Relaxed structures: P63/mmc PtSn(10-11) on R3c Ag3AsS3(11-20)

2 cells of PtSn(10-11) on 1 of Ag3AsS3(11-20), with [11-2-3] along [1-10-1]; the film is strained by +4.4% and −2.9% in the plane and −0.5% along its normal. The learned potential PET-MAD placed the film on the substrate, for up to three pairs of terminations. DFT then relaxed up to 6 Å on each side of the interface, with the rest of the substrate held and the rest of the film rigid, and the same atoms of each slab alone.

The interface (30 Ag, 10 As, 16 Pt, 30 S and 16 Sn atoms), relaxed in r2SCAN+rVV10:
102
Lattice="6.8511 0 0 -3.0532 7.9772 0 0 0 50.4" pbc="T T F"
S 1.017 4.064 6.681
S 5.815 0.233 7.161
Ag -1.056 2.794 7.255
Ag -0.698 5.55 7.449
Ag 0.678 7.84 8.4
As 2.194 4.741 8.501
S 3.59 2.913 8.601
As 0.295 0.805 8.866
S -1.448 6.929 9.224
Ag -1.381 3.795 9.992
S 1.023 4.209 10.435
S 5.685 0.377 10.582
Ag 3.119 1.812 10.762
Ag 0.36 6.391 11.361
Ag 3.535 6.383 11.765
Ag -0.125 1.601 12.377
S 4.467 4.244 12.432
S 2.37 0.349 12.559
Ag 2.184 3.764 13.152
S 2.108 6.998 14.091
As 3.847 0.886 14.217
As -1.105 4.875 14.217
S 0.209 3.009 14.344
Ag -2.768 7.753 15.282
S 4.269 4.338 15.875
S 2.568 0.255 16.002
Ag 1.774 5.59 16.057
Ag 1.636 2.394 16.669
Ag 5.061 2.394 17.122
Ag -1.651 5.59 17.734
S 5.993 0.255 17.789
S 0.843 4.338 17.916
Ag 0.657 7.753 18.509
S 3.634 3.009 19.448
As 0.422 0.886 19.574
As 2.321 4.875 19.574
S -1.318 6.998 19.701
Ag -1.242 3.764 20.639
S 5.795 0.349 21.232
Ag 3.301 1.601 21.414
S 1.041 4.244 21.359
Ag 0.109 6.383 22.026
Ag 3.535 6.383 22.479
Ag -0.125 1.601 23.091
S 4.467 4.244 23.146
S 2.37 0.349 23.273
Ag 2.184 3.764 23.867
S 2.108 6.998 24.805
As 3.847 0.886 24.931
As -1.105 4.875 24.931
S 0.209 3.009 25.058
Ag -2.768 7.753 25.996
S 4.269 4.338 26.59
S 2.568 0.255 26.716
Ag 1.774 5.59 26.771
Ag 1.712 2.412 27.422
Ag 4.962 2.532 28.111
Ag -1.512 5.596 28.37
S 6.188 0.446 28.534
S 0.93 4.338 28.68
Ag 0.815 7.836 29.026
As 2.541 5.097 30.13
S -1.137 7.049 30.304
S 3.856 3.253 30.35
As 0.541 0.859 30.46
Ag -1.392 4.307 32.081
S 1.304 4.772 32.06
S 2.952 7.949 32.053
Ag 2.412 2.167 32.198
Ag 0.294 7.424 32.357
Pt 3.323 5.798 33.337
Pt 4.995 1.715 33.397
Sn 0.364 2.429 34.57
Sn -1.317 6.421 34.593
Pt 2.688 0.98 34.719
Sn 3.671 3.586 34.861
Pt 1.196 5.008 34.858
Sn 2.018 7.572 35.103
Pt 0.56 0.317 36.312
Pt -0.937 4.305 36.306
Sn 2.915 0.961 37.47
Sn 1.404 4.94 37.526
Pt 3.739 3.526 37.704
Pt 2.221 7.527 37.796
Sn -0.719 2.131 37.921
Sn -2.234 6.11 37.914
Pt 1.6 2.759 39.21
Pt 0.074 6.747 39.21
Sn 3.897 3.414 40.493
Sn 2.37 7.403 40.493
Pt -0.568 2.001 40.66
Pt -2.095 5.99 40.66
Sn 1.839 0.59 40.878
Sn 0.313 4.578 40.878
Pt 4.179 1.275 42.221
Pt 2.652 5.264 42.221
Sn -0.362 1.919 43.439
Sn -1.889 5.908 43.439
Pt 1.872 0.48 43.535
Pt 0.346 4.468 43.535
Sn 2.757 3.047 43.785
Sn 1.23 7.035 43.785

The strained slab of P63/mmc PtSn(10-11) alone (16 Pt and 16 Sn atoms), relaxed in r2SCAN+rVV10:
32
Lattice="6.8511 0 0 -3.0532 7.9772 0 0 0 24" pbc="T T F"
Pt 5.047 1.865 6.914
Pt 3.52 5.853 6.914
Sn 0.49 2.482 7.825
Sn -1.037 6.471 7.826
Pt 2.811 1.05 8.146
Pt 1.284 5.039 8.146
Sn 3.691 3.641 8.271
Sn 2.165 7.63 8.271
Pt 0.652 0.342 9.6
Pt -0.875 4.33 9.6
Sn 2.959 0.984 10.835
Sn 1.433 4.973 10.835
Pt 3.795 3.552 11.023
Pt 2.269 7.54 11.023
Sn -0.659 2.143 11.199
Sn -2.186 6.132 11.199
Pt 1.643 2.803 12.509
Pt 0.116 6.791 12.509
Sn 3.939 3.458 13.792
Sn 2.413 7.447 13.792
Pt -0.526 2.045 13.958
Pt -2.052 6.034 13.958
Sn 1.882 0.634 14.177
Sn 0.355 4.622 14.177
Pt 4.221 1.319 15.52
Pt 2.695 5.308 15.52
Sn -0.32 1.963 16.738
Sn -1.847 5.952 16.738
Pt 1.915 0.524 16.834
Pt 0.388 4.512 16.834
Sn 2.799 3.091 17.084
Sn 1.273 7.079 17.084

The interface (30 Ag, 10 As, 16 Pt, 30 S and 16 Sn atoms), relaxed in r2SCAN+rVV10:
102
Lattice="6.8511 0 0 -3.0532 7.9772 0 0 0 51.2" pbc="T T F"
S 1.017 4.064 6.729
S 5.815 0.233 7.208
Ag -1.056 2.794 7.303
Ag -0.698 5.55 7.497
Ag 0.678 7.84 8.448
As 2.194 4.741 8.549
S 3.59 2.913 8.648
As 0.295 0.805 8.914
S -1.448 6.929 9.271
Ag -1.381 3.795 10.039
S 1.023 4.209 10.483
S 5.685 0.377 10.629
Ag 3.119 1.812 10.81
Ag 0.36 6.391 11.409
Ag 3.535 6.383 11.812
Ag -0.125 1.601 12.425
S 4.467 4.244 12.48
S 2.37 0.349 12.606
Ag 2.184 3.764 13.2
S 2.108 6.998 14.138
As 3.847 0.886 14.265
As -1.105 4.875 14.265
S 0.209 3.009 14.391
Ag -2.768 7.753 15.329
S 4.269 4.338 15.923
S 2.568 0.255 16.049
Ag 1.774 5.59 16.105
Ag 1.636 2.394 16.717
Ag 5.061 2.394 17.169
S 5.993 0.255 17.837
Ag -1.651 5.59 17.782
S 0.843 4.338 17.963
Ag 0.657 7.753 18.557
S 3.634 3.009 19.495
As 0.422 0.886 19.622
As 2.321 4.875 19.622
S -1.318 6.998 19.748
Ag -1.242 3.764 20.686
S 5.795 0.349 21.28
S 1.041 4.244 21.407
Ag 3.301 1.601 21.462
Ag 0.109 6.383 22.074
Ag 3.535 6.383 22.526
Ag -0.125 1.601 23.139
S 4.467 4.244 23.194
S 2.37 0.349 23.321
Ag 2.184 3.764 23.914
S 2.108 6.998 24.852
As 3.847 0.886 24.979
As -1.105 4.875 24.979
S 0.209 3.009 25.105
Ag -2.768 7.753 26.044
S 4.269 4.338 26.637
S 2.568 0.255 26.764
Ag 1.774 5.59 26.819
Ag 1.589 2.393 27.425
Ag 5.104 2.451 27.95
Ag -1.656 5.699 28.383
S 6.038 0.308 28.632
S 0.814 4.356 28.673
Ag 0.716 7.751 29.308
S 3.66 2.973 30.188
As 0.527 0.979 30.37
As 2.287 4.778 30.384
S -1.322 6.992 30.398
Ag 5.044 4.229 31.82
S 0.805 4.058 31.97
S 5.994 0.52 32.102
Ag 3.436 1.453 32.146
Ag 0.489 6.649 32.201
Sn -1.474 5.463 34.237
Sn 0.285 1.411 34.294
Pt 1.163 4.012 34.404
Pt 2.681 0.077 34.463
Sn 3.443 2.65 34.675
Sn 1.849 6.551 34.793
Pt -1.086 3.284 35.824
Pt -2.641 7.257 35.892
Sn 1.261 3.969 37.109
Sn -0.282 7.934 37.167
Pt 3.671 2.509 37.414
Pt 2.145 6.519 37.486
Sn 6.044 1.139 37.576
Sn 4.536 5.091 37.559
Pt 1.487 1.827 38.847
Pt -0.045 5.795 38.868
Sn 3.802 2.47 40.172
Sn 2.275 6.459 40.172
Pt 6.186 1.061 40.355
Pt 4.66 5.049 40.355
Sn 0.187 3.637 40.538
Sn -1.34 7.625 40.538
Pt 4.028 0.292 41.807
Pt 2.501 4.281 41.807
Sn 6.334 0.962 43.119
Sn 4.807 4.95 43.119
Pt 0.331 3.552 43.235
Pt -1.196 7.54 43.235
Sn 2.635 2.118 43.584
Sn 1.108 6.107 43.584
Pt 4.945 2.732 44.484
Pt 3.419 6.721 44.484

The strained slab of P63/mmc PtSn(10-11) alone (16 Pt and 16 Sn atoms), relaxed in r2SCAN+rVV10:
32
Lattice="6.8511 0 0 -3.0532 7.9772 0 0 0 24" pbc="T T F"
Sn 0.313 1.471 6.917
Sn -1.214 5.459 6.917
Pt 2.72 0.07 7.169
Sn 3.444 2.619 7.239
Pt 1.193 4.059 7.169
Sn 1.918 6.607 7.239
Pt -1.093 3.257 8.485
Pt -2.62 7.246 8.485
Sn 1.241 3.944 9.809
Sn -0.286 7.933 9.809
Pt 3.638 2.523 10.025
Pt 2.111 6.511 10.025
Sn 6.021 1.107 10.181
Sn 4.495 5.095 10.182
Pt 1.472 1.787 11.487
Pt -0.054 5.775 11.487
Sn 3.78 2.44 12.779
Sn 2.253 6.428 12.779
Pt 6.164 1.03 12.962
Pt 4.637 5.019 12.962
Sn 0.165 3.606 13.145
Sn -1.362 7.595 13.145
Pt 4.005 0.262 14.414
Pt 2.479 4.25 14.414
Sn 6.312 0.931 15.725
Sn 4.785 4.92 15.725
Pt 0.308 3.521 15.842
Pt -1.218 7.51 15.842
Sn 2.613 2.087 16.191
Sn 1.086 6.076 16.191
Pt 4.923 2.701 17.091
Pt 3.397 6.69 17.091
